Relaxed structures from a DFT study of the reaction GeH3* → GeH2* + H* (decomposition of an adsorbed fragment; the group's H moves to a surface Si atom that is two bonds from its site, and its Ge atom bonds to a surface Si atom that is three or more bonds from its site) at the two atoms of one dimer (Si-GeH3 and Si-H) on otherwise clean Si(001)-2×1, with one Ge atom just under the site

They can include metastable forms and reference structures, such as a clean host or a free molecule. Learned potentials proposed many of the starting structures, and made any amorphous part.

A slab (Ge2H36Si111), relaxed in r2SCAN+rVV10 with the first 64 atoms held:
149
Lattice="15.3748 0 0 0 15.3748 0 0 0 25" pbc="T T F"
H 1.922 0.789 6
H 5.766 0.789 6
H 9.609 0.789 6
H 13.453 0.789 6
H 1.922 3.055 6
H 5.766 3.055 6
H 9.609 3.055 6
H 13.453 3.055 6
H 1.922 4.633 6
H 5.766 4.633 6
H 9.609 4.633 6
H 13.453 4.633 6
H 1.922 6.899 6
H 5.766 6.899 6
H 9.609 6.899 6
H 13.453 6.899 6
H 1.922 8.476 6
H 5.766 8.476 6
H 9.609 8.476 6
H 13.453 8.476 6
H 1.922 10.742 6
H 5.766 10.742 6
H 9.609 10.742 6
H 13.453 10.742 6
H 1.922 12.32 6
H 5.766 12.32 6
H 9.609 12.32 6
H 13.453 12.32 6
H 1.922 14.586 6
H 5.766 14.586 6
H 9.609 14.586 6
H 13.453 14.586 6
Si 1.922 1.922 6.968
Si 5.766 1.922 6.968
Si 9.609 1.922 6.968
Si 13.453 1.922 6.968
Si 1.922 5.766 6.968
Si 5.766 5.766 6.968
Si 9.609 5.766 6.968
Si 13.453 5.766 6.968
Si 1.922 9.609 6.968
Si 5.766 9.609 6.968
Si 9.609 9.609 6.968
Si 13.453 9.609 6.968
Si 1.922 13.453 6.968
Si 5.766 13.453 6.968
Si 9.609 13.453 6.968
Si 13.453 13.453 6.968
Si 0 1.922 8.327
Si 3.844 1.922 8.327
Si 7.687 1.922 8.327
Si 11.531 1.922 8.327
Si 0 5.766 8.327
Si 3.844 5.766 8.327
Si 7.687 5.766 8.327
Si 11.531 5.766 8.327
Si 0 9.609 8.327
Si 3.844 9.609 8.327
Si 7.687 9.609 8.327
Si 11.531 9.609 8.327
Si 0 13.453 8.327
Si 3.844 13.453 8.327
Si 7.687 13.453 8.327
Si 11.531 13.453 8.327
Si 15.343 -0.001 9.69
Si 3.873 3.844 9.696
Si 7.642 3.847 9.7
Si 15.315 3.845 9.678
Si 11.539 3.852 9.694
Si 3.887 7.682 9.662
Si 7.661 7.682 9.674
Si 11.592 7.674 9.675
Si 15.353 7.685 9.685
Si 3.874 11.539 9.681
Si 7.652 11.536 9.686
Si 11.585 11.543 9.66
Si 15.336 11.533 9.672
Si 3.901 15.372 9.684
Si 7.657 15.372 9.693
Si 11.544 15.368 9.714
Si 1.943 0 10.94
Si 1.893 3.841 10.938
Si 9.633 7.647 10.919
Si 1.947 7.686 10.938
Si 1.909 11.53 10.939
Si 9.639 11.565 10.913
Si 9.588 3.87 10.992
Si 9.584 15.356 11.016
Si 13.429 3.851 11.132
Si 5.762 7.672 11.098
Si 13.475 7.681 11.138
Si 13.456 11.535 11.116
Si 5.752 11.554 11.133
Si 13.454 15.372 11.145
Si 5.755 3.842 11.166
Si 5.78 15.368 11.151
Si 9.713 9.609 12.122
Si 1.916 1.921 12.268
Si 9.562 1.938 12.302
Si 1.902 5.764 12.262
Si 9.574 5.794 12.335
Si 1.946 9.608 12.266
Si 1.922 13.451 12.265
Si 9.55 13.408 12.352
Si 13.458 1.928 12.538
Si 5.748 9.599 12.463
Si 13.495 9.619 12.516
Si 13.465 13.44 12.542
Si 5.768 1.909 12.568
Si 5.73 5.788 12.551
Si 13.442 5.764 12.555
Si 5.779 13.453 12.586
Si 7.865 9.613 13.475
Si 11.454 9.607 13.706
Si 3.731 1.812 13.804
Si 7.788 1.866 13.836
Si 0.1 2.031 13.803
Si 11.43 1.969 13.784
Si 0.095 5.655 13.804
Si 11.406 5.788 13.804
Si 3.711 5.879 13.796
Si 3.767 9.5 13.798
Si 0.128 9.718 13.791
Si 0.112 13.334 13.803
Si 11.442 13.392 13.807
Si 3.734 13.565 13.8
Ge 7.734 5.84 13.922
Si 7.771 13.437 13.925
Si 2.845 3.843 14.535
Si 0.993 7.685 14.53
Si 2.872 11.528 14.53
Si 0.979 15.372 14.534
Si 10.48 15.364 14.569
Si 10.735 11.466 14.92
Si 10.748 3.862 14.973
Si 10.809 7.748 14.982
Si 8.411 7.932 15.009
Si 8.351 11.349 14.975
Si 8.355 3.81 15.057
Si 8.275 15.366 15.223
Si 3.199 0 15.261
Si 0.622 3.843 15.263
Si 3.216 7.691 15.259
Si 0.647 11.521 15.261
H 11.369 7.795 16.364
H 7.877 3.781 16.469
Ge 7.674 9.641 16.617
H 6.137 9.615 16.668
H 8.205 9.662 18.057

A slab (Ge2H36Si111), relaxed in r2SCAN+rVV10 with the first 64 atoms held:
149
Lattice="15.3748 0 0 0 15.3748 0 0 0 25" pbc="T T F"
H 1.922 0.789 6
H 5.766 0.789 6
H 9.609 0.789 6
H 13.453 0.789 6
H 1.922 3.055 6
H 5.766 3.055 6
H 9.609 3.055 6
H 13.453 3.055 6
H 1.922 4.633 6
H 5.766 4.633 6
H 9.609 4.633 6
H 13.453 4.633 6
H 1.922 6.899 6
H 5.766 6.899 6
H 9.609 6.899 6
H 13.453 6.899 6
H 1.922 8.476 6
H 5.766 8.476 6
H 9.609 8.476 6
H 13.453 8.476 6
H 1.922 10.742 6
H 5.766 10.742 6
H 9.609 10.742 6
H 13.453 10.742 6
H 1.922 12.32 6
H 5.766 12.32 6
H 9.609 12.32 6
H 13.453 12.32 6
H 1.922 14.586 6
H 5.766 14.586 6
H 9.609 14.586 6
H 13.453 14.586 6
Si 1.922 1.922 6.968
Si 5.766 1.922 6.968
Si 9.609 1.922 6.968
Si 13.453 1.922 6.968
Si 1.922 5.766 6.968
Si 5.766 5.766 6.968
Si 9.609 5.766 6.968
Si 13.453 5.766 6.968
Si 1.922 9.609 6.968
Si 5.766 9.609 6.968
Si 9.609 9.609 6.968
Si 13.453 9.609 6.968
Si 1.922 13.453 6.968
Si 5.766 13.453 6.968
Si 9.609 13.453 6.968
Si 13.453 13.453 6.968
Si 0 1.922 8.327
Si 3.844 1.922 8.327
Si 7.687 1.922 8.327
Si 11.531 1.922 8.327
Si 0 5.766 8.327
Si 3.844 5.766 8.327
Si 7.687 5.766 8.327
Si 11.531 5.766 8.327
Si 0 9.609 8.327
Si 3.844 9.609 8.327
Si 7.687 9.609 8.327
Si 11.531 9.609 8.327
Si 0 13.453 8.327
Si 3.844 13.453 8.327
Si 7.687 13.453 8.327
Si 11.531 13.453 8.327
Si 15.346 0.002 9.691
Si 3.866 3.846 9.696
Si 7.638 3.849 9.697
Si 11.537 3.849 9.7
Si 15.307 3.844 9.682
Si 3.889 7.681 9.665
Si 7.658 7.684 9.67
Si 11.593 7.675 9.674
Si 15.356 7.684 9.681
Si 3.863 11.537 9.674
Si 7.635 11.534 9.675
Si 11.577 11.545 9.662
Si 15.331 11.537 9.67
Si 3.907 15.373 9.684
Si 7.683 15.364 9.708
Si 11.564 15.365 9.715
Si 1.948 0.007 10.937
Si 1.887 3.843 10.942
Si 9.629 7.619 10.91
Si 1.947 7.683 10.938
Si 1.903 11.532 10.939
Si 9.615 11.552 10.899
Si 9.578 3.863 10.991
Si 9.624 15.351 11.041
Si 5.794 0.004 11.147
Si 13.427 3.849 11.145
Si 5.766 7.663 11.103
Si 13.48 7.665 11.132
Si 5.738 11.544 11.121
Si 13.451 11.549 11.115
Si 13.467 0.023 11.159
Si 5.75 3.853 11.158
Si 9.681 9.591 12.094
Si 1.919 1.922 12.274
Si 9.641 1.939 12.318
Si 1.904 5.766 12.27
Si 9.601 5.784 12.344
Si 1.942 9.608 12.261
Si 1.921 13.457 12.257
Si 9.574 13.368 12.375
Si 5.732 9.596 12.461
Si 13.519 9.617 12.482
Si 13.481 13.457 12.543
Si 5.769 1.923 12.56
Si 13.425 1.943 12.577
Si 5.749 5.784 12.567
Si 13.419 5.764 12.567
Si 5.743 13.451 12.559
Si 7.848 9.596 13.477
Si 11.474 9.565 13.645
Si 3.738 1.82 13.805
Si 0.094 2.038 13.804
Si 7.801 2.001 13.807
Si 0.084 5.655 13.802
Si 11.397 5.7 13.831
Si 3.72 5.879 13.795
Si 3.756 9.497 13.8
Si 0.129 9.715 13.789
Si 0.123 13.35 13.803
Si 3.721 13.569 13.803
Si 11.406 2.052 13.85
Ge 7.765 5.8 13.933
Si 7.716 13.353 13.909
Si 11.488 13.559 13.86
Si 0.988 0.016 14.538
Si 2.853 3.849 14.54
Si 0.989 7.677 14.529
Si 2.862 11.527 14.526
Si 10.671 11.528 14.557
Si 8.661 15.368 14.593
Si 10.83 7.722 14.954
Si 8.436 7.91 14.985
Si 8.35 11.322 14.99
Si 10.891 0.08 15.088
Si 8.564 3.842 15.109
Si 3.212 0.008 15.267
Si 0.629 3.847 15.258
Si 10.969 3.882 15.302
Si 3.214 7.689 15.262
Si 0.639 11.526 15.256
H 11.375 7.844 16.339
H 7.883 3.763 16.436
Ge 7.765 9.587 16.643
H 6.233 9.636 16.752
H 8.359 9.647 18.057

A slab (Ge2H36Si111), relaxed in r2SCAN+rVV10 with the first 64 atoms held:
149
Lattice="15.3748 0 0 0 15.3748 0 0 0 25" pbc="T T F"
H 1.922 0.789 6
H 5.766 0.789 6
H 9.609 0.789 6
H 13.453 0.789 6
H 1.922 3.055 6
H 5.766 3.055 6
H 9.609 3.055 6
H 13.453 3.055 6
H 1.922 4.633 6
H 5.766 4.633 6
H 9.609 4.633 6
H 13.453 4.633 6
H 1.922 6.899 6
H 5.766 6.899 6
H 9.609 6.899 6
H 13.453 6.899 6
H 1.922 8.476 6
H 5.766 8.476 6
H 9.609 8.476 6
H 13.453 8.476 6
H 1.922 10.742 6
H 5.766 10.742 6
H 9.609 10.742 6
H 13.453 10.742 6
H 1.922 12.32 6
H 5.766 12.32 6
H 9.609 12.32 6
H 13.453 12.32 6
H 1.922 14.586 6
H 5.766 14.586 6
H 9.609 14.586 6
H 13.453 14.586 6
Si 1.922 1.922 6.968
Si 5.766 1.922 6.968
Si 9.609 1.922 6.968
Si 13.453 1.922 6.968
Si 1.922 5.766 6.968
Si 5.766 5.766 6.968
Si 9.609 5.766 6.968
Si 13.453 5.766 6.968
Si 1.922 9.609 6.968
Si 5.766 9.609 6.968
Si 9.609 9.609 6.968
Si 13.453 9.609 6.968
Si 1.922 13.453 6.968
Si 5.766 13.453 6.968
Si 9.609 13.453 6.968
Si 13.453 13.453 6.968
Si 0 1.922 8.327
Si 3.844 1.922 8.327
Si 7.687 1.922 8.327
Si 11.531 1.922 8.327
Si 0 5.766 8.327
Si 3.844 5.766 8.327
Si 7.687 5.766 8.327
Si 11.531 5.766 8.327
Si 0 9.609 8.327
Si 3.844 9.609 8.327
Si 7.687 9.609 8.327
Si 11.531 9.609 8.327
Si 0 13.453 8.327
Si 3.844 13.453 8.327
Si 7.687 13.453 8.327
Si 11.531 13.453 8.327
Si 3.912 0.001 9.686
Si 15.351 0.002 9.688
Si 3.863 3.846 9.696
Si 7.629 3.847 9.699
Si 11.523 3.845 9.707
Si 15.302 3.844 9.683
Si 3.892 7.681 9.666
Si 7.658 7.682 9.672
Si 11.598 7.676 9.668
Si 15.359 7.684 9.68
Si 3.86 11.538 9.672
Si 7.632 11.536 9.673
Si 11.579 11.545 9.659
Si 15.329 11.537 9.671
Si 7.685 15.364 9.712
Si 11.57 15.366 9.71
Si 1.951 0.009 10.938
Si 1.882 3.844 10.94
Si 9.636 7.607 10.902
Si 1.949 7.684 10.938
Si 1.901 11.534 10.938
Si 9.615 11.546 10.891
Si 9.56 3.843 11.004
Si 9.633 15.35 11.035
Si 13.416 3.848 11.146
Si 5.767 7.661 11.109
Si 13.482 7.671 11.125
Si 5.734 11.55 11.117
Si 13.449 11.553 11.116
Si 5.797 0.017 11.156
Si 13.472 0.022 11.151
Si 5.742 3.855 11.163
Si 9.672 9.582 12.082
Si 1.915 1.925 12.274
Si 9.597 1.913 12.344
Si 1.902 5.766 12.269
Si 9.566 5.779 12.34
Si 1.939 9.61 12.26
Si 1.92 13.458 12.257
Si 9.577 13.358 12.366
Si 5.727 9.603 12.456
Si 13.515 9.62 12.481
Si 13.475 13.464 12.544
Si 5.778 1.935 12.579
Si 13.424 1.938 12.574
Si 5.758 5.784 12.575
Si 13.422 5.77 12.561
Si 5.741 13.457 12.552
Si 7.841 9.607 13.47
Si 11.462 9.588 13.632
Si 3.734 1.827 13.805
Si 0.091 2.039 13.806
Si 11.396 1.959 13.835
Si 0.083 5.66 13.802
Si 11.386 5.774 13.808
Si 3.72 5.879 13.794
Si 3.754 9.502 13.798
Si 0.125 9.72 13.789
Si 0.12 13.354 13.801
Si 3.721 13.573 13.802
Si 7.775 2.095 13.887
Si 7.719 13.387 13.885
Si 11.485 13.606 13.866
Ge 7.765 5.731 13.955
Si 0.988 0.017 14.538
Si 2.844 3.853 14.542
Si 0.988 7.683 14.529
Si 2.86 11.532 14.526
Si 10.666 11.567 14.527
Si 8.636 0.056 14.579
Si 10.786 7.762 14.953
Si 8.393 7.9 14.972
Si 8.348 11.349 14.971
Si 10.728 3.875 15.061
Si 10.876 0.073 15.181
Si 3.211 0.013 15.265
Si 0.619 3.851 15.261
Si 3.212 7.691 15.257
Si 0.636 11.531 15.255
Si 8.306 3.853 15.419
H 11.355 7.862 16.329
H 11.432 3.885 16.379
Ge 7.767 9.607 16.626
H 6.237 9.68 16.745
H 8.367 9.673 18.037

A slab (Ge2H36Si111), relaxed in r2SCAN+rVV10 with the first 64 atoms held:
149
Lattice="15.3748 0 0 0 15.3748 0 0 0 25" pbc="T T F"
H 1.922 0.789 6
H 5.766 0.789 6
H 9.609 0.789 6
H 13.453 0.789 6
H 1.922 3.055 6
H 5.766 3.055 6
H 9.609 3.055 6
H 13.453 3.055 6
H 1.922 4.633 6
H 5.766 4.633 6
H 9.609 4.633 6
H 13.453 4.633 6
H 1.922 6.899 6
H 5.766 6.899 6
H 9.609 6.899 6
H 13.453 6.899 6
H 1.922 8.476 6
H 5.766 8.476 6
H 9.609 8.476 6
H 13.453 8.476 6
H 1.922 10.742 6
H 5.766 10.742 6
H 9.609 10.742 6
H 13.453 10.742 6
H 1.922 12.32 6
H 5.766 12.32 6
H 9.609 12.32 6
H 13.453 12.32 6
H 1.922 14.586 6
H 5.766 14.586 6
H 9.609 14.586 6
H 13.453 14.586 6
Si 1.922 1.922 6.968
Si 5.766 1.922 6.968
Si 9.609 1.922 6.968
Si 13.453 1.922 6.968
Si 1.922 5.766 6.968
Si 5.766 5.766 6.968
Si 9.609 5.766 6.968
Si 13.453 5.766 6.968
Si 1.922 9.609 6.968
Si 5.766 9.609 6.968
Si 9.609 9.609 6.968
Si 13.453 9.609 6.968
Si 1.922 13.453 6.968
Si 5.766 13.453 6.968
Si 9.609 13.453 6.968
Si 13.453 13.453 6.968
Si 0 1.922 8.327
Si 3.844 1.922 8.327
Si 7.687 1.922 8.327
Si 11.531 1.922 8.327
Si 0 5.766 8.327
Si 3.844 5.766 8.327
Si 7.687 5.766 8.327
Si 11.531 5.766 8.327
Si 0 9.609 8.327
Si 3.844 9.609 8.327
Si 7.687 9.609 8.327
Si 11.531 9.609 8.327
Si 0 13.453 8.327
Si 3.844 13.453 8.327
Si 7.687 13.453 8.327
Si 11.531 13.453 8.327
Si 3.907 0.002 9.689
Si 7.67 0.003 9.696
Si 11.566 0.009 9.706
Si 15.344 0.001 9.691
Si 3.855 3.836 9.675
Si 7.634 3.843 9.678
Si 11.575 3.828 9.664
Si 15.32 3.84 9.677
Si 3.896 7.697 9.668
Si 7.667 7.691 9.677
Si 11.608 7.701 9.665
Si 15.362 7.69 9.683
Si 3.869 11.528 9.697
Si 7.63 11.526 9.698
Si 11.527 11.524 9.703
Si 15.308 11.532 9.682
Si 1.945 0 10.94
Si 1.895 3.842 10.941
Si 9.613 3.806 10.901
Si 1.954 7.691 10.94
Si 9.652 7.721 10.901
Si 1.889 11.533 10.94
Si 9.61 0.024 11
Si 9.565 11.501 11
Si 5.731 3.825 11.115
Si 13.441 3.831 11.132
Si 5.773 7.715 11.113
Si 13.485 7.692 11.132
Si 13.419 11.536 11.141
Si 5.796 0.004 11.157
Si 13.463 0.006 11.156
Si 5.749 11.52 11.168
Si 9.743 5.763 12.1
Si 1.913 1.92 12.268
Si 9.593 1.963 12.339
Si 1.937 5.767 12.265
Si 1.916 9.612 12.268
Si 9.548 9.561 12.338
Si 9.591 13.449 12.297
Si 1.915 13.454 12.269
Si 5.712 5.772 12.448
Si 13.491 5.761 12.518
Si 13.455 9.611 12.543
Si 5.763 1.934 12.572
Si 13.43 1.927 12.571
Si 5.779 9.593 12.593
Si 5.763 13.453 12.566
Si 13.44 13.452 12.561
Ge 7.857 5.775 13.462
Si 11.45 5.758 13.706
Si 3.726 1.813 13.802
Si 11.394 1.893 13.838
Si 0.098 2.032 13.804
Si 0.122 5.657 13.793
Si 3.752 5.877 13.802
Si 3.73 9.501 13.804
Si 11.424 9.551 13.795
Si 0.102 9.718 13.806
Si 0.099 13.347 13.805
Si 7.783 13.352 13.835
Si 3.728 13.561 13.807
Si 11.411 13.553 13.825
Si 7.757 2.043 13.904
Si 7.782 9.588 13.93
Si 0.983 0.003 14.54
Si 2.859 3.849 14.532
Si 0.993 7.688 14.534
Si 2.847 11.53 14.542
Si 8.685 0.002 14.588
Si 10.493 11.542 14.567
Si 10.836 3.883 14.979
Si 8.442 4.06 15.02
Si 8.391 7.514 15.01
Si 10.787 7.618 14.983
Si 10.903 0.023 15.231
Si 3.207 0.002 15.266
Si 0.636 3.848 15.258
Si 3.216 7.688 15.263
Si 0.623 11.533 15.264
Si 8.287 11.51 15.257
H 11.379 3.965 16.368
H 11.363 7.587 16.359
H 6.14 5.759 16.605
Ge 7.678 5.778 16.616
H 8.152 5.775 18.077

A slab (Ge2H36Si111), relaxed in r2SCAN+rVV10 with the first 64 atoms held:
149
Lattice="15.3748 0 0 0 15.3748 0 0 0 25" pbc="T T F"
H 1.922 0.789 6
H 5.766 0.789 6
H 9.609 0.789 6
H 13.453 0.789 6
H 1.922 3.055 6
H 5.766 3.055 6
H 9.609 3.055 6
H 13.453 3.055 6
H 1.922 4.633 6
H 5.766 4.633 6
H 9.609 4.633 6
H 13.453 4.633 6
H 1.922 6.899 6
H 5.766 6.899 6
H 9.609 6.899 6
H 13.453 6.899 6
H 1.922 8.476 6
H 5.766 8.476 6
H 9.609 8.476 6
H 13.453 8.476 6
H 1.922 10.742 6
H 5.766 10.742 6
H 9.609 10.742 6
H 13.453 10.742 6
H 1.922 12.32 6
H 5.766 12.32 6
H 9.609 12.32 6
H 13.453 12.32 6
H 1.922 14.586 6
H 5.766 14.586 6
H 9.609 14.586 6
H 13.453 14.586 6
Si 1.922 1.922 6.968
Si 5.766 1.922 6.968
Si 9.609 1.922 6.968
Si 13.453 1.922 6.968
Si 1.922 5.766 6.968
Si 5.766 5.766 6.968
Si 9.609 5.766 6.968
Si 13.453 5.766 6.968
Si 1.922 9.609 6.968
Si 5.766 9.609 6.968
Si 9.609 9.609 6.968
Si 13.453 9.609 6.968
Si 1.922 13.453 6.968
Si 5.766 13.453 6.968
Si 9.609 13.453 6.968
Si 13.453 13.453 6.968
Si 0 1.922 8.327
Si 3.844 1.922 8.327
Si 7.687 1.922 8.327
Si 11.531 1.922 8.327
Si 0 5.766 8.327
Si 3.844 5.766 8.327
Si 7.687 5.766 8.327
Si 11.531 5.766 8.327
Si 0 9.609 8.327
Si 3.844 9.609 8.327
Si 7.687 9.609 8.327
Si 11.531 9.609 8.327
Si 0 13.453 8.327
Si 3.844 13.453 8.327
Si 7.687 13.453 8.327
Si 11.531 13.453 8.327
Si 3.907 -0.001 9.689
Si 15.346 -0.001 9.691
Si 3.865 3.845 9.694
Si 7.63 3.849 9.698
Si 15.306 3.843 9.682
Si 11.527 3.85 9.702
Si 3.897 7.681 9.669
Si 7.666 7.683 9.676
Si 11.606 7.676 9.667
Si 15.361 7.686 9.683
Si 3.86 11.537 9.678
Si 7.636 11.533 9.677
Si 11.574 11.545 9.665
Si 15.322 11.535 9.677
Si 7.67 15.373 9.695
Si 11.568 15.367 9.704
Si 1.946 0.001 10.94
Si 1.887 3.841 10.94
Si 1.953 7.686 10.94
Si 9.65 7.657 10.903
Si 1.898 11.532 10.941
Si 9.612 11.563 10.902
Si 9.567 3.87 10.998
Si 9.613 15.354 10.997
Si 13.417 3.841 11.143
Si 5.774 7.669 11.114
Si 13.484 7.683 11.133
Si 5.739 11.545 11.12
Si 13.443 11.544 11.13
Si 5.796 0 11.156
Si 5.744 3.849 11.163
Si 13.465 15.367 11.154
Si 9.717 9.61 12.118
Si 1.917 1.921 12.269
Si 9.595 1.925 12.302
Si 1.904 5.764 12.265
Si 9.56 5.811 12.327
Si 1.944 9.608 12.268
Si 9.596 13.414 12.329
Si 1.914 13.454 12.267
Si 13.449 5.765 12.548
Si 5.752 9.604 12.471
Si 13.492 9.615 12.516
Si 5.766 1.923 12.571
Si 13.443 1.92 12.557
Si 5.74 5.78 12.571
Si 5.761 13.445 12.565
Si 13.431 13.446 12.571
Si 7.875 9.607 13.479
Si 11.449 9.617 13.704
Si 3.729 1.816 13.809
Si 11.421 1.815 13.826
Si 0.1 2.024 13.804
Si 7.789 2.019 13.844
Si 0.097 5.656 13.808
Si 11.417 5.822 13.799
Si 3.712 5.876 13.801
Si 3.766 9.5 13.801
Si 0.124 9.716 13.792
Si 0.099 13.34 13.803
Si 11.392 13.481 13.833
Si 3.728 13.564 13.801
Ge 7.755 5.784 13.949
Si 7.757 13.338 13.887
Si 2.84 3.844 14.542
Si 0.993 7.685 14.533
Si 2.865 11.526 14.531
Si 0.984 15.369 14.539
Si 10.5 3.82 14.57
Si 8.693 15.368 14.584
Si 10.784 7.765 14.986
Si 8.388 7.912 15.01
Si 8.432 11.315 14.987
Si 10.829 11.492 14.973
Si 10.911 15.347 15.234
Si 3.208 0 15.267
Si 0.616 3.839 15.265
Si 8.304 3.828 15.308
Si 3.217 7.691 15.262
Si 0.642 11.525 15.256
H 11.36 7.794 16.363
H 11.358 11.417 16.367
H 6.133 9.648 16.625
Ge 7.67 9.637 16.617
H 8.161 9.659 18.071
